Relaxed structures from a DFT study of Sb substituting for Si at the (112)[1-10] symmetric tilt grain boundary in C11b MoSi2

They can include metastable forms and reference structures, such as a clean host or a free molecule. Learned potentials proposed many of the starting structures, and made any amorphous part.

A slab (Mo56SbSi111), relaxed in r2SCAN with the first 20 atoms held:
168
Lattice="9.056 0 0 4.528 9.0347 0 0 0 40.27" pbc="T T F"
Si 5.659 2.78 17.809
Si 10.187 2.78 17.809
Si 5.659 7.297 17.809
Si 10.187 7.297 17.809
Si 3.395 4.061 18.023
Si 7.923 4.061 18.023
Si 7.923 8.578 18.023
Si 12.451 8.578 18.023
Mo 1.131 0.563 19.155
Mo 5.659 0.563 19.155
Mo 5.659 5.081 19.155
Mo 10.187 5.081 19.155
Si 3.395 4.065 20.284
Si 7.923 4.065 20.284
Si 7.923 8.582 20.284
Si 12.451 8.582 20.284
Si 5.659 2.782 20.499
Si 10.187 2.782 20.499
Si 5.659 7.3 20.499
Si 10.187 7.3 20.499
Sb 0.857 0.613 5.47
Si 3.395 6.587 6.542
Si 7.915 6.63 6.521
Si 7.883 1.889 6.574
Si 3.398 2.021 6.563
Mo 5.655 2.804 7.286
Mo 10.189 2.83 7.333
Mo 10.187 7.324 7.296
Mo 5.66 7.383 7.283
Si 3.376 3.982 7.904
Si 7.928 3.952 7.875
Si 7.936 8.516 7.918
Si 12.444 8.527 7.886
Si 5.651 0.593 8.44
Si 5.67 5.105 8.387
Si 10.17 5.121 8.441
Si 1.137 0.604 8.459
Mo 3.389 1.725 9.188
Mo 7.932 1.726 9.185
Mo 3.398 6.246 9.187
Mo 7.918 6.25 9.186
Si 5.657 2.853 9.792
Si 10.19 2.852 9.834
Si 5.657 7.364 9.796
Si 10.191 7.362 9.81
Si 3.402 4.005 10.462
Si 7.915 4.005 10.455
Si 7.92 8.505 10.469
Si 12.455 8.508 10.464
Mo 1.131 0.602 11.142
Mo 5.659 0.605 11.128
Mo 5.659 5.114 11.134
Mo 10.185 5.12 11.136
Si 3.395 1.725 11.768
Si 7.922 1.723 11.769
Si 3.397 6.238 11.762
Si 7.92 6.239 11.758
Si 5.659 2.872 12.443
Si 5.658 7.384 12.446
Si 10.187 7.385 12.449
Si 10.187 2.869 12.452
Mo 3.393 3.995 13.076
Mo 7.925 3.995 13.074
Mo 7.923 8.513 13.074
Mo 12.45 8.512 13.074
Si 1.131 0.597 13.732
Si 5.659 0.598 13.729
Si 5.659 5.115 13.725
Si 10.187 5.114 13.731
Si 3.395 1.744 14.412
Si 7.923 1.744 14.412
Si 3.395 6.26 14.412
Si 7.922 6.26 14.412
Mo 5.659 2.866 15.065
Mo 10.187 2.865 15.07
Mo 5.659 7.383 15.065
Mo 10.187 7.383 15.066
Si 3.395 4.001 15.598
Si 7.922 4.001 15.598
Si 7.923 8.518 15.598
Si 12.451 8.518 15.598
Si 1.131 0.604 16.403
Si 5.659 0.605 16.401
Si 5.659 5.121 16.402
Si 10.187 5.122 16.403
Mo 3.396 1.738 16.956
Mo 7.922 1.738 16.956
Mo 3.395 6.256 16.956
Mo 7.923 6.256 16.956
Mo 3.395 1.741 21.354
Mo 7.923 1.741 21.354
Mo 3.395 6.259 21.354
Mo 7.923 6.259 21.354
Si 1.131 0.606 21.904
Si 5.659 0.606 21.903
Si 5.659 5.124 21.903
Si 10.187 5.124 21.903
Si 3.395 4.003 22.709
Si 7.923 4.003 22.709
Si 7.923 8.52 22.709
Si 12.451 8.52 22.709
Mo 5.659 2.868 23.244
Mo 10.186 2.868 23.244
Mo 5.659 7.385 23.244
Mo 10.187 7.385 23.244
Si 3.395 1.747 23.897
Si 7.923 1.747 23.897
Si 3.395 6.264 23.897
Si 7.922 6.264 23.897
Si 1.131 0.599 24.575
Si 5.658 0.599 24.573
Si 5.658 5.117 24.573
Si 10.186 5.117 24.574
Mo 3.395 4 25.236
Mo 7.922 4 25.236
Mo 7.922 8.517 25.238
Mo 12.45 8.517 25.238
Si 5.658 2.877 25.861
Si 10.186 2.876 25.859
Si 5.658 7.394 25.864
Si 10.186 7.393 25.86
Si 3.394 1.729 26.545
Si 7.922 1.729 26.545
Si 3.395 6.246 26.547
Si 7.921 6.246 26.547
Mo 1.13 0.609 27.173
Mo 5.658 0.607 27.174
Mo 5.658 5.126 27.172
Mo 10.186 5.127 27.173
Si 3.395 4.003 27.84
Si 7.922 4.003 27.84
Si 7.92 8.518 27.839
Si 12.452 8.518 27.839
Si 5.658 2.854 28.502
Si 10.186 2.852 28.492
Si 5.658 7.375 28.518
Si 10.186 7.368 28.502
Mo 3.398 1.732 29.132
Mo 7.918 1.732 29.132
Mo 3.392 6.247 29.14
Mo 7.925 6.248 29.14
Si 1.13 0.617 29.818
Si 5.658 0.603 29.789
Si 5.658 5.121 29.788
Si 10.187 5.126 29.8
Si 3.394 3.981 30.468
Si 7.923 3.981 30.468
Si 7.92 8.497 30.465
Si 12.453 8.498 30.465
Mo 5.658 2.864 31.077
Mo 10.186 2.864 31.052
Mo 5.658 7.389 31.051
Mo 10.186 7.373 31.077
Si 3.363 1.722 31.835
Si 7.953 1.722 31.835
Si 3.406 6.257 31.848
Si 7.911 6.256 31.847
Si 5.658 0.593 32.315
Si 5.658 5.135 32.336
Si 1.131 0.547 32.411
Si 10.186 5.108 32.367
Mo 3.386 3.928 32.973
Mo 7.93 3.928 32.973
Mo 7.941 8.492 32.959
Mo 12.431 8.493 32.959
Si 10.186 3.083 33.667
Si 10.186 7.753 33.742
Si 5.658 3.279 33.766
